Relaxed structures from a DFT study of interstitial B in InAl7N8 (Cm)

They can include metastable forms and reference structures, such as a clean host or a free molecule. Learned potentials proposed many of the starting structures, and made any amorphous part.

A periodic cell (Al56BIn8N64, charge +1), relaxed in r2SCAN:
129
Lattice="-10.1702 -6.3149 -0.003 10.1702 -6.3149 0.003 0.0301 -6.3149 10.9582" pbc="T T T"
N -2.953 -9.472 0.002
Al -0.041 -9.472 0.027
N 1.907 -9.473 0.019
N 7.036 -6.354 0.038
N -8.087 -6.33 0.004
Al -5.09 -6.299 0.033
N -3.135 -6.276 0.037
In -0.029 -6.283 0.005
N 2.084 -6.301 0.007
Al 5.08 -6.33 0.035
N 1.98 -3.158 0.007
In -0.029 -0.032 0.004
Al -7.586 -7.882 0.942
Al 2.584 -4.748 0.946
Al -2.55 -11.065 0.954
Al 2.52 -11.056 0.951
N -0.663 -10.961 1.013
N -0.664 -7.984 1.013
Al 7.544 -8.012 1.012
Al -2.55 -7.879 0.955
Al 2.521 -7.889 0.952
N -5.722 -7.775 1.002
N 4.395 -7.775 1.011
N -5.776 -4.855 1.008
N 4.448 -4.855 1.005
Al -2.625 -4.617 1.01
N -0.645 -4.481 1.089
N -0.645 -1.835 1.09
B -1.184 -3.156 1.858
Al 0.109 -14.121 2.817
N -3.181 -11.059 2.759
Al 5.024 -11.087 2.764
Al -0.012 -11.019 2.757
N 1.896 -11.036 2.764
N -8.217 -7.903 2.759
Al -5.092 -7.874 2.753
N -3.182 -7.886 2.76
Al -0.013 -7.926 2.757
N 1.896 -7.908 2.764
Al 5.025 -7.858 2.763
N 6.904 -7.799 2.806
N -3.267 -4.83 2.803
Al 0.108 -4.824 2.816
Al 5.078 -4.756 2.756
N 1.953 -4.726 2.762
N -0.673 -3.158 3.386
N -0.717 -9.473 3.521
Al 7.498 -9.472 3.516
N -5.812 -6.331 3.53
N 4.358 -6.299 3.532
Al -2.607 -9.473 3.647
Al -2.522 -12.612 3.656
N -0.578 -12.615 3.668
Al 2.5 -12.614 3.668
Al -7.548 -9.472 3.66
N -5.648 -9.473 3.657
Al 2.578 -9.472 3.651
N 4.488 -9.472 3.656
Al -2.522 -6.333 3.656
N -0.579 -6.33 3.668
Al 2.5 -6.331 3.668
In -5.061 -12.627 5.472
N -2.954 -12.622 5.483
Al -0.01 -12.616 5.523
N 1.935 -12.625 5.506
N -8.06 -9.473 5.471
Al -5.095 -9.472 5.511
N -3.145 -9.473 5.498
In 0.023 -9.473 5.471
N 2.132 -9.473 5.482
Al 5.09 -9.472 5.495
N 7.05 -9.473 5.456
In -5.061 -6.318 5.472
N -2.954 -6.325 5.483
Al -0.01 -6.329 5.523
N 1.935 -6.321 5.506
In 0.003 -3.158 5.46
Al -2.534 -14.21 6.411
Al 2.553 -14.207 6.431
Al -7.617 -11.053 6.428
Al -2.529 -11.052 6.425
Al 7.636 -11.051 6.413
Al 2.57 -11.046 6.429
Al -2.529 -7.894 6.425
Al 2.57 -7.899 6.429
N -0.649 -14.098 6.472
N -0.649 -11.157 6.488
N -5.743 -10.938 6.48
N 4.448 -10.934 6.483
N -5.743 -8.007 6.48
N 4.448 -8.011 6.483
N -0.649 -7.788 6.488
N -0.65 -4.847 6.472
N -3.157 -14.222 8.233
Al -0.005 -14.188 8.23
N 1.904 -14.182 8.237
Al 5.076 -14.228 8.225
N -8.266 -11.078 8.234
Al 0.014 -11.07 8.215
N 1.927 -11.064 8.238
Al 10.165 -11.072 8.232
Al -5.095 -11.032 8.222
N -3.179 -11.037 8.215
Al 5.1 -11.04 8.225
N 7.013 -11.038 8.236
N -3.179 -7.909 8.215
Al 0.015 -7.875 8.215
N 1.928 -7.881 8.238
Al 5.1 -7.905 8.225
N -0.698 -12.612 9.007
N -5.816 -9.473 8.967
N 4.417 -9.473 8.989
N -0.698 -6.333 9.007
Al -2.48 -15.787 9.122
N -0.56 -15.787 9.134
Al 2.476 -15.788 9.115
Al -7.568 -12.632 9.126
N -5.645 -12.629 9.144
Al -2.595 -12.613 9.128
Al 2.603 -12.628 9.13
N 4.526 -12.63 9.146
Al 7.575 -12.647 9.13
Al -2.513 -9.473 9.088
N -0.561 -9.472 9.12
Al 2.545 -9.473 9.1
In -5.036 -15.787 10.946
In 5.036 -15.788 10.931
N -3.042 -9.473 10.854
Al 0.135 -9.473 10.863

A periodic cell (Al56BIn8N64, charge -1, atomic moments summing to 1 μB), relaxed in r2SCAN:
129
Lattice="-10.1702 -6.3149 -0.003 10.1702 -6.3149 0.003 0.0301 -6.3149 10.9582" pbc="T T T"
N -3.06 -9.463 0.015
Al -0.042 -9.474 0.043
N 1.909 -9.471 0.028
N 2.149 -6.476 0
Al -5.075 -6.254 0.033
N -3.153 -6.295 0.015
In 0.04 -6.286 0.019
Al 5.052 -6.325 0.024
N 6.995 -6.318 0.022
N -8.024 -6.172 0.029
N -2.968 -3.155 -0.002
Al -0.189 -3.216 0.004
In 4.913 -3.091 0.028
In 0.046 -0.051 0.021
B 2.087 -2.834 0.128
Al -2.569 -11.037 0.941
N -0.679 -10.955 1.003
Al 2.559 -10.972 0.975
N -0.684 -8.004 1.011
Al 2.561 -7.954 0.972
Al -2.569 -7.894 0.951
Al 7.603 -7.883 0.966
N 4.442 -7.791 1.03
Al 2.547 -4.881 0.955
N 4.428 -4.88 1.009
N -5.729 -4.798 1.031
Al -2.583 -4.742 0.976
N -0.71 -1.707 1.032
Al -7.494 -7.621 1.114
N -5.621 -7.646 1.088
N -0.75 -4.658 1.066
Al -0.019 -11.03 2.747
Al -0.025 -7.91 2.75
Al 5.071 -4.746 2.746
N -3.186 -11.063 2.765
N 1.907 -11.004 2.779
Al 5.073 -11.045 2.78
N -3.149 -7.864 2.793
N 1.899 -7.913 2.77
Al 5.075 -7.866 2.769
N 6.982 -7.869 2.781
Al 10.17 -7.903 2.756
Al -5.047 -7.84 2.806
N -3.195 -4.744 2.792
Al -0.027 -4.716 2.761
N 1.887 -4.735 2.756
N -8.263 -7.823 2.855
N -0.709 -9.473 3.527
N 4.364 -6.303 3.523
N -0.703 -3.147 3.535
Al -7.584 -9.453 3.606
N -5.794 -6.283 3.554
Al -2.495 -12.621 3.653
N -0.582 -12.62 3.665
Al 2.488 -12.581 3.708
N -5.656 -9.459 3.652
Al -2.593 -9.472 3.658
Al 2.589 -9.452 3.665
N 4.508 -9.451 3.68
Al 7.578 -9.461 3.663
Al -2.481 -6.303 3.666
N -0.57 -6.313 3.677
Al 2.473 -6.312 3.656
In 0.027 -15.781 5.486
In -5.067 -12.623 5.47
N -2.957 -12.626 5.485
Al -0.015 -12.621 5.518
N 1.933 -12.626 5.511
N -8.035 -9.48 5.462
Al -5.109 -9.474 5.508
N -3.154 -9.47 5.507
In 0.022 -9.475 5.484
N 2.134 -9.465 5.48
Al 5.086 -9.462 5.521
N 7.036 -9.464 5.516
In -5.046 -6.316 5.492
N -2.942 -6.307 5.494
Al -0.011 -6.313 5.52
N 1.938 -6.312 5.502
Al -2.52 -14.199 6.441
Al 2.548 -14.215 6.423
Al 2.583 -11.061 6.386
Al -7.621 -11.049 6.432
Al -2.53 -11.049 6.436
Al 7.657 -11.045 6.447
Al -2.526 -7.891 6.434
Al 2.561 -7.886 6.423
N -0.645 -14.088 6.499
N -0.659 -11.161 6.496
N -5.742 -10.938 6.487
N 4.46 -10.934 6.48
N -5.743 -8.007 6.483
N 4.442 -7.996 6.493
N -0.653 -7.777 6.487
N -0.638 -4.845 6.502
N 1.937 -11.123 8.116
N -3.159 -14.215 8.245
Al -0.002 -14.187 8.247
N 1.911 -14.216 8.226
Al 5.071 -14.226 8.228
N -8.254 -11.083 8.242
Al 0.026 -11.059 8.24
Al -5.098 -11.042 8.229
N -3.188 -11.039 8.235
Al 5.105 -11.049 8.228
N 7.016 -11.04 8.247
N -3.19 -7.9 8.232
Al -0.01 -7.877 8.234
N 1.903 -7.882 8.205
Al 5.096 -7.912 8.239
Al 10.17 -11.071 8.256
N -0.679 -12.617 9.017
N -5.793 -9.476 8.992
Al 2.511 -9.527 9.012
N 4.413 -9.494 8.956
N -0.69 -6.319 9.022
Al 2.486 -15.798 9.134
N -5.646 -12.633 9.148
Al -2.568 -12.618 9.135
Al 2.589 -12.645 9.12
N 4.518 -12.636 9.132
Al 7.591 -12.633 9.141
Al -2.518 -9.467 9.105
N -0.637 -9.456 9.087
Al -2.512 -15.784 9.158
N -0.579 -15.786 9.153
Al -7.569 -12.658 9.161
N 1.533 -10.325 10.564
In -5.043 -9.451 10.935

A periodic cell (Al56BIn8N64, charge -2, atomic moments summing to 0.6 μB), relaxed in r2SCAN:
129
Lattice="-10.1702 -6.3149 -0.003 10.1702 -6.3149 0.003 0.0301 -6.3149 10.9582" pbc="T T T"
N -2.956 -9.534 0.02
Al -0.049 -9.482 0.012
In -5.062 -9.395 0.023
N -8.071 -6.297 -0.003
In -0.282 -6.301 0.008
N 1.994 -6.306 0.009
Al 5.026 -6.318 0.043
N 6.987 -6.295 0.03
In -5.005 -3.281 0.041
Al -0.043 -3.12 0.036
N 1.906 -3.134 0.019
N -2.88 -3.009 0.007
Al -5.53 -6.167 0.079
N -3.937 -5.395 0.154
Al 2.5 -7.88 0.929
Al 2.49 -4.747 0.936
Al -2.557 -11.073 0.957
N -0.67 -10.957 1.018
Al 2.339 -10.978 1.006
Al -2.444 -7.983 1.049
Al -7.688 -7.897 0.973
N -5.835 -7.754 1.046
N 4.397 -7.799 0.989
Al 7.64 -7.83 0.969
N 4.392 -4.819 0.998
Al -2.529 -4.635 1.035
N -0.643 -1.641 1.037
N -0.567 -8.095 1.064
N -0.611 -4.518 1.068
N -6.072 -4.694 1.173
Al 5.052 -11.055 2.738
Al 5.042 -7.881 2.735
Al 5.047 -4.746 2.743
N -3.197 -11.074 2.768
Al -0.081 -11.031 2.787
N 1.794 -11.025 2.837
N -8.292 -7.905 2.789
Al -5.111 -7.855 2.757
N -3.211 -7.911 2.825
Al 0.016 -7.923 2.776
N 1.92 -7.915 2.784
N 6.972 -7.864 2.77
Al 10.143 -7.899 2.781
N -3.196 -4.715 2.846
Al 0.003 -4.7 2.773
N 1.913 -4.71 2.781
N -0.753 -9.463 3.543
N -5.814 -6.303 3.538
N 4.373 -6.309 3.527
N -0.721 -3.142 3.542
Al -2.503 -6.308 3.624
Al -2.525 -12.633 3.657
N -0.614 -12.632 3.681
Al 2.468 -12.613 3.66
Al -7.58 -9.469 3.658
N -5.67 -9.468 3.67
Al -2.634 -9.479 3.682
Al 2.59 -9.478 3.66
N 4.5 -9.455 3.695
Al 7.557 -9.461 3.672
N -0.57 -6.313 3.662
Al 2.488 -6.313 3.654
N -2.965 -12.632 5.477
Al -0.016 -12.629 5.518
N 1.938 -12.632 5.518
N -8.035 -9.475 5.49
Al -5.109 -9.48 5.529
N -3.165 -9.479 5.514
In 0.02 -9.467 5.471
N 2.124 -9.472 5.495
Al 5.065 -9.466 5.521
N 7.011 -9.484 5.495
In -5.064 -6.315 5.479
N -2.957 -6.321 5.482
Al -0.031 -6.317 5.51
N 1.927 -6.312 5.509
In 5.094 -6.315 5.489
In 0.028 -3.172 5.477
Al -2.525 -14.238 6.375
Al 2.572 -14.211 6.44
Al -7.609 -11.051 6.441
Al 7.622 -11.055 6.434
Al -2.527 -11.046 6.415
Al 2.568 -11.048 6.44
Al -2.549 -7.895 6.436
Al 2.548 -7.895 6.435
N -0.645 -14.11 6.467
N -0.646 -11.154 6.473
N -5.737 -10.942 6.518
N 4.441 -10.937 6.503
N -5.727 -8.007 6.504
N 4.415 -8.005 6.496
N -0.667 -7.783 6.484
N -0.667 -4.852 6.485
N -3.187 -14.288 8.111
Al 0.044 -14.218 8.204
N 1.945 -14.216 8.232
N -8.294 -11.06 8.228
Al 0.036 -11.058 8.212
Al 10.139 -11.062 8.228
N -3.151 -11.037 8.184
N 1.941 -11.048 8.236
N 6.987 -11.041 8.245
N -3.179 -7.915 8.239
Al -0.026 -7.888 8.223
N 1.878 -7.887 8.229
Al 5.077 -7.899 8.242
Al 5.073 -14.244 8.266
Al -5.064 -11.062 8.286
Al 5.07 -11.033 8.257
Al -2.495 -12.703 8.93
N -0.584 -12.644 8.882
N -5.776 -9.491 9.034
N 4.39 -9.463 9.023
N -0.72 -6.319 8.985
Al -2.51 -15.764 9.133
N -0.589 -15.787 9.122
Al 2.513 -15.801 9.144
N -5.763 -12.652 9.101
Al -7.633 -12.633 9.089
Al 7.555 -12.635 9.137
Al -2.486 -9.491 9.148
N -0.556 -9.477 9.129
Al 2.502 -9.461 9.14
Al 2.549 -12.632 9.162
N 4.494 -12.633 9.151
N 1.882 -15.767 10.948
B -2.887 -12.726 10.882
In 10.179 -12.622 10.933

A periodic cell (Al56BIn8N64, atomic moments summing to 0.5 μB), relaxed in r2SCAN:
129
Lattice="-10.1702 -6.3149 -0.003 10.1702 -6.3149 0.003 0.0301 -6.3149 10.9582" pbc="T T T"
N -3.023 -9.467 0.017
Al -0.037 -9.484 0.041
N 1.912 -9.47 0.025
In -5.172 -9.414 0.033
N -3.139 -6.298 0.017
In 0.008 -6.309 0.007
Al 5.055 -6.32 0.025
N 6.988 -6.311 0.024
N -8.008 -6.165 0.013
Al -5.058 -6.246 0.026
In 0.059 -0.068 0.025
B 1.887 -2.701 0.197
Al -2.548 -11.048 0.946
N -0.664 -10.966 1.001
Al 2.565 -10.964 0.973
N -0.676 -8.015 1.014
Al 2.551 -7.953 0.969
Al -2.554 -7.893 0.959
Al 7.573 -7.877 0.974
N 4.432 -7.782 1.027
Al 2.569 -4.941 0.952
N 4.421 -4.855 1.005
N -5.722 -4.798 1.028
Al -2.573 -4.737 0.973
N -0.722 -4.653 1.041
N -5.599 -7.659 1.075
Al -7.445 -7.538 1.146
N -0.75 -1.689 1.051
Al -0.016 -11.035 2.747
N 1.9 -4.723 2.73
N -3.184 -11.066 2.76
N 1.911 -11.007 2.778
Al 5.08 -11.048 2.778
N -3.142 -7.864 2.792
Al -0.02 -7.915 2.753
N 1.9 -7.91 2.77
Al 5.062 -7.869 2.773
N 6.965 -7.871 2.787
Al 10.153 -7.899 2.759
N -8.261 -7.841 2.835
Al -5.035 -7.842 2.813
N -3.185 -4.747 2.784
Al -0.022 -4.713 2.753
Al 5.075 -4.745 2.754
N -0.709 -9.478 3.523
N 4.362 -6.3 3.524
N -0.704 -3.151 3.529
Al -7.574 -9.457 3.623
N -5.793 -6.288 3.552
Al -2.5 -12.627 3.654
N -0.583 -12.621 3.669
Al 2.488 -12.584 3.706
N -5.653 -9.457 3.652
Al -2.592 -9.476 3.658
Al 2.588 -9.452 3.67
N 4.504 -9.459 3.682
Al 7.573 -9.463 3.663
Al -2.475 -6.301 3.666
N -0.561 -6.311 3.671
Al 2.475 -6.313 3.658
N -2.962 -12.633 5.485
Al -0.024 -12.634 5.517
N 1.928 -12.64 5.505
In -10.15 -9.476 5.48
N -8.038 -9.484 5.461
Al -5.101 -9.473 5.51
N -3.149 -9.471 5.506
In 0.014 -9.478 5.48
N 2.127 -9.472 5.492
Al 5.08 -9.467 5.523
N 7.029 -9.471 5.517
In -5.045 -6.313 5.496
N -2.94 -6.312 5.494
Al -0.013 -6.313 5.522
N 1.937 -6.317 5.507
In 5.099 -6.316 5.476
Al -2.529 -14.206 6.44
Al 2.552 -14.223 6.424
Al -7.617 -11.051 6.429
Al -2.537 -11.054 6.43
Al 2.573 -11.079 6.38
Al 7.651 -11.049 6.447
Al -2.522 -7.893 6.436
Al 2.56 -7.89 6.43
N -0.652 -14.101 6.497
N -0.666 -11.169 6.483
N -5.74 -10.938 6.484
N 4.448 -10.936 6.496
N -5.741 -8.008 6.484
N 4.436 -8.004 6.502
N -0.644 -7.78 6.494
N -0.644 -4.85 6.506
N 1.91 -11.152 8.121
N -3.168 -14.229 8.248
Al -0.003 -14.198 8.241
N 1.91 -14.227 8.224
Al 5.075 -14.227 8.228
N -8.253 -11.083 8.236
Al -0.006 -11.084 8.221
Al -5.093 -11.039 8.224
N -3.186 -11.043 8.231
Al 5.1 -11.048 8.241
N -3.185 -7.9 8.234
Al -0.01 -7.882 8.244
Al 5.091 -7.912 8.243
Al 10.17 -11.077 8.255
N 7.008 -11.039 8.252
N 1.918 -7.903 8.25
Al 2.52 -9.583 8.931
N -0.694 -12.634 9.01
N -5.788 -9.477 8.993
N 4.385 -9.487 9.001
N -0.688 -6.324 9.028
Al 2.491 -15.802 9.134
Al 2.589 -12.671 9.114
Al -7.554 -12.629 9.148
N -5.637 -12.631 9.147
Al -2.58 -12.627 9.127
N 4.512 -12.637 9.138
Al 7.591 -12.634 9.144
Al -2.526 -9.473 9.098
N -0.634 -9.478 9.08
Al -2.499 -15.79 9.152
N -0.573 -15.792 9.151
N 1.671 -10.208 10.597
In 5.13 -15.761 10.939
N 2.145 -12.784 10.949
Al -0.232 -9.499 10.946
N -2.935 -9.468 10.952

A periodic cell (Al56BIn8N64, charge +2, atomic moments summing to 0.5 μB), relaxed in r2SCAN:
129
Lattice="-10.1702 -6.3149 -0.003 10.1702 -6.3149 0.003 0.0301 -6.3149 10.9582" pbc="T T T"
N -2.955 -9.472 0.003
Al -0.037 -9.472 0.03
N 1.911 -9.472 0.026
N -8.083 -6.332 0.012
Al -5.111 -6.314 0.026
N -3.148 -6.303 0.028
N 2.087 -6.297 0.015
Al 5.06 -6.316 0.029
N 7.023 -6.327 0.03
N 1.965 -3.158 0.012
Al -7.588 -7.886 0.948
Al -2.547 -11.05 0.958
Al 2.531 -11.052 0.957
N -0.661 -10.962 1.02
N -0.661 -7.982 1.02
Al -2.547 -7.894 0.958
Al 2.531 -7.892 0.957
Al 7.519 -7.924 0.965
N -5.728 -7.782 1.008
N 4.41 -7.772 1.011
N -5.76 -4.858 1.008
N 4.443 -4.848 1.011
Al -2.651 -4.706 0.962
Al 2.583 -4.744 0.951
N -0.679 -4.465 1.102
N -0.679 -1.85 1.102
B -1.051 -3.157 1.849
Al 0.102 -14.096 2.833
N -3.179 -11.068 2.76
Al 5.04 -11.08 2.761
Al -0.005 -11.013 2.764
N 1.905 -11.035 2.766
N -8.228 -7.903 2.763
Al -5.089 -7.878 2.756
N -3.178 -7.877 2.76
Al -0.005 -7.933 2.764
N 1.904 -7.909 2.766
Al 5.04 -7.864 2.761
N 6.949 -7.847 2.779
N -3.221 -4.783 2.775
Al 0.102 -4.849 2.833
Al 5.081 -4.752 2.759
N 1.942 -4.726 2.765
N -0.72 -3.158 3.362
N -0.718 -9.473 3.525
N -5.795 -6.324 3.527
N 4.375 -6.306 3.53
Al 7.463 -9.472 3.623
Al -2.518 -12.617 3.66
N -0.581 -12.605 3.676
Al 2.511 -12.61 3.67
Al -7.548 -9.472 3.66
N -5.651 -9.472 3.663
Al -2.608 -9.473 3.651
Al 2.587 -9.472 3.654
N 4.508 -9.472 3.662
Al -2.518 -6.328 3.659
N -0.581 -6.34 3.676
Al 2.511 -6.335 3.67
In -5.065 -12.624 5.481
N -2.957 -12.627 5.484
Al -0.006 -12.611 5.53
N 1.937 -12.626 5.504
N -8.065 -9.472 5.468
Al -5.092 -9.472 5.516
N -3.144 -9.472 5.501
In 0.025 -9.473 5.475
N 2.136 -9.472 5.482
Al 5.067 -9.472 5.516
N 7.036 -9.473 5.49
In 10.175 -9.473 5.474
In -5.066 -6.32 5.481
N -2.957 -6.318 5.484
Al -0.006 -6.334 5.53
N 1.937 -6.318 5.505
Al -2.536 -14.203 6.427
Al 2.553 -14.205 6.435
Al -7.618 -11.054 6.432
Al 7.635 -11.057 6.43
Al -2.535 -11.05 6.431
Al 2.564 -11.047 6.433
Al -2.535 -7.894 6.431
Al 2.564 -7.897 6.433
N -0.651 -14.097 6.472
N -0.655 -11.156 6.49
N -5.746 -10.935 6.485
N 4.441 -10.938 6.491
N -5.746 -8.009 6.485
N 4.441 -8.006 6.491
N -0.655 -7.788 6.49
N -0.651 -4.848 6.471
N -3.161 -14.223 8.237
Al -0.004 -14.19 8.233
N 1.904 -14.185 8.241
Al 5.075 -14.228 8.229
N -8.266 -11.074 8.238
Al 0.012 -11.071 8.212
N 1.922 -11.064 8.241
Al 10.166 -11.069 8.235
Al -5.096 -11.032 8.226
N -3.178 -11.035 8.233
Al 5.094 -11.038 8.231
N 7.009 -11.036 8.24
N -3.178 -7.909 8.233
Al 0.013 -7.874 8.212
N 1.923 -7.881 8.241
Al 5.094 -7.906 8.231
N -0.701 -12.611 9.011
N -5.806 -9.472 8.98
N 4.412 -9.472 8.996
N -0.7 -6.334 9.011
Al -2.479 -15.787 9.124
N -0.559 -15.787 9.139
Al 2.482 -15.787 9.123
Al -7.571 -12.632 9.125
N -5.651 -12.63 9.143
Al -2.597 -12.622 9.122
Al 2.599 -12.627 9.129
N 4.519 -12.629 9.146
Al 7.573 -12.637 9.124
Al -2.511 -9.473 9.107
N -0.568 -9.472 9.115
Al 2.541 -9.473 9.1
Al 0.13 -9.472 10.836
In -5.035 -15.787 10.947
In 5.051 -15.787 10.935
N -3.001 -9.472 10.919
In 0.013 -12.612 10.957
In 0.013 -6.333 10.957

A periodic cell (Al56BIn8N64, charge -1, atomic moments summing to 1.1 μB), relaxed in r2SCAN:
129
Lattice="-10.1702 -6.3149 -0.003 10.1702 -6.3149 0.003 0.0301 -6.3149 10.9582" pbc="T T T"
In 0.002 -12.622 0.001
N -2.968 -9.463 0.012
Al -0.03 -9.469 0.041
N 1.918 -9.456 0.015
N -8.056 -6.301 0.001
Al -5.107 -6.3 0.035
N -3.155 -6.301 0.035
In 0.008 -6.302 0.005
Al 5.045 -6.306 0.028
N 7.001 -6.308 0.028
N -2.964 -3.145 0.004
Al -0.032 -3.14 0.042
N 1.914 -3.143 0.035
Al 2.55 -11.02 0.918
Al -7.613 -7.891 0.925
Al 2.53 -7.879 0.948
Al 2.53 -4.732 0.947
Al -2.546 -11.042 0.952
N -0.673 -10.931 1.011
N -0.655 -7.998 1.018
Al -2.528 -7.886 0.956
Al 7.633 -7.884 0.96
N -5.735 -7.777 0.991
N 4.409 -7.77 1.004
N -5.741 -4.822 0.993
N 4.409 -4.841 1.003
Al -2.526 -4.72 0.956
N -0.654 -4.608 1.021
N -0.662 -1.679 1.029
N -3.213 -11.048 2.748
N 1.894 -10.998 2.69
N -8.238 -7.907 2.7
Al -5.054 -7.886 2.726
Al 5.052 -7.873 2.744
Al -5.052 -4.719 2.726
Al 5.052 -4.739 2.743
Al 0.01 -14.191 2.784
Al -0.024 -11.034 2.756
N -3.152 -7.882 2.756
Al -0.021 -7.902 2.769
N 1.896 -7.9 2.756
N 6.96 -7.876 2.752
N -3.15 -4.721 2.755
Al -0.02 -4.698 2.775
N 1.897 -4.717 2.75
N -5.686 -6.303 3.413
Al 2.595 -12.598 3.462
N -0.703 -9.472 3.537
N 4.361 -6.306 3.511
Al -2.557 -12.617 3.608
N -0.682 -12.602 3.612
Al -7.584 -9.468 3.647
N -5.658 -9.462 3.646
N -0.69 -3.126 3.551
Al -2.592 -9.472 3.653
Al 2.578 -9.471 3.658
N 4.498 -9.463 3.652
Al 7.591 -9.448 3.661
Al -2.532 -6.303 3.674
N -0.595 -6.303 3.67
Al 2.467 -6.307 3.652
N 1.272 -13.456 5.403
In 0.066 -15.718 5.514
Al -0.393 -12.739 5.525
N -2.946 -12.634 5.479
In 4.896 -12.604 5.481
B 2.21 -12.424 5.473
N -7.989 -9.612 5.47
Al -5.1 -9.488 5.502
N -3.156 -9.477 5.494
In 0.043 -9.519 5.495
N 6.99 -9.47 5.481
Al 5.08 -9.435 5.497
N 2.147 -9.349 5.491
N -3.055 -6.309 5.485
Al -0.032 -6.306 5.517
N 1.923 -6.31 5.503
In 5.105 -6.303 5.455
Al -7.594 -11.102 6.44
Al 7.608 -11.053 6.419
Al -2.568 -11.032 6.449
Al -2.562 -7.874 6.416
Al 2.561 -7.827 6.442
Al -2.662 -14.254 6.479
Al 2.563 -14.348 6.463
N -0.705 -11.178 6.513
N -5.711 -10.959 6.502
Al 2.667 -10.829 6.545
N 4.537 -10.833 6.544
N -5.708 -8.066 6.51
N 4.447 -7.969 6.502
N -0.668 -7.794 6.477
N -0.672 -4.836 6.479
N -0.867 -14.202 6.611
Al -0.029 -14.197 8.244
Al 5.095 -14.224 8.235
N -8.261 -11.067 8.24
Al 0 -11.069 8.234
Al 10.153 -11.061 8.224
Al -5.09 -11.026 8.246
N -3.164 -7.905 8.247
Al -0.011 -7.871 8.222
N 1.914 -7.853 8.249
N -3.233 -14.222 8.297
N 1.895 -14.209 8.26
N -3.182 -11.026 8.26
N 1.907 -11.009 8.299
Al 5.123 -11.007 8.264
N 7.024 -11.021 8.264
Al 5.05 -7.896 8.263
N -0.704 -12.622 9.017
N -5.793 -9.464 9.002
N 4.366 -9.46 9.022
N -0.696 -6.313 9.002
Al -2.477 -15.778 9.141
Al 2.486 -15.783 9.136
Al -7.58 -12.611 9.137
Al -2.594 -12.626 9.139
Al 2.597 -12.619 9.097
N 4.525 -12.619 9.133
Al 7.59 -12.624 9.135
Al -2.479 -9.461 9.131
N -0.565 -9.464 9.143
N -0.565 -15.793 9.167
N -5.665 -12.61 9.154
Al 2.484 -9.441 9.169
In 5.128 -15.765 10.944
N 2.145 -12.621 10.946
In -5.042 -15.784 10.953

A periodic cell (Al28BIn4N32, charge -1, atomic moments summing to 0.9 μB), relaxed in r2SCAN:
65
Lattice="-5.0701 6.3149 5.4776 5.0701 6.3149 -5.4776 -5.1002 6.3149 -5.4806" pbc="T T T"
Al -0.036 11.112 -8.253
N -0.759 9.605 -7.509
Al -2.612 15.8 -7.366
Al -2.629 9.471 -7.348
Al -2.537 12.642 -7.326
N -0.62 12.624 -7.324
In -0.036 9.384 -5.57
N -3.057 6.343 -5.484
N 1.901 6.313 -5.456
N -3.172 9.471 -5.483
N 2.077 9.466 -5.512
N -2.99 12.649 -5.49
Al -0.037 12.632 -5.493
N -3.164 15.833 -5.521
In -5.106 12.651 -5.37
Al -0.032 6.235 -5.289
Al -2.54 11.054 -4.574
N -0.67 11.134 -4.558
Al -2.508 14.254 -4.609
N -5.783 14.45 -4.604
Al -2.574 7.889 -4.547
Al 2.523 7.9 -4.549
N -5.768 7.978 -4.511
N -5.796 10.888 -4.5
N -5.754 17.295 -4.522
N -0.706 7.757 -4.44
Al -5.019 14.509 -2.919
Al -5.094 7.818 -2.781
Al -5.104 10.834 -2.778
N -3.203 10.999 -2.775
Al -0.074 11.081 -2.806
N -3.108 14.365 -2.83
N -3.201 4.764 -2.733
N 1.893 4.767 -2.727
N -3.186 7.902 -2.736
Al -0.037 7.88 -2.709
N 1.866 7.878 -2.746
Al -0.005 4.752 -2.629
N -0.818 12.641 -2.057
N -5.823 9.282 -2.034
B -5.518 12.9 -2.015
Al -2.481 3.214 -1.856
N -0.699 6.329 -1.89
Al -2.518 9.475 -1.85
N -0.607 9.504 -1.878
Al -2.762 12.683 -1.907
N -0.577 3.15 -1.796
Al -2.584 6.33 -1.833
Al -7.656 12.606 -1.846
N -5.907 11.739 -1.327
In -5.129 9.555 -0.075
Al -0.012 9.551 -0.07
In -0.055 12.646 -0.122
Al -0.024 3.129 0.014
N -3.156 6.325 0.004
N -3.008 9.502 -0.03
Al -2.574 4.731 0.92
N -5.72 7.802 0.932
Al -2.561 7.927 0.928
Al -7.619 11.085 0.929
Al -2.538 11.052 0.933
N -5.767 11.107 1.183
N -3.237 4.749 2.706
Al -5.143 7.896 2.694
N -3.235 7.896 2.728
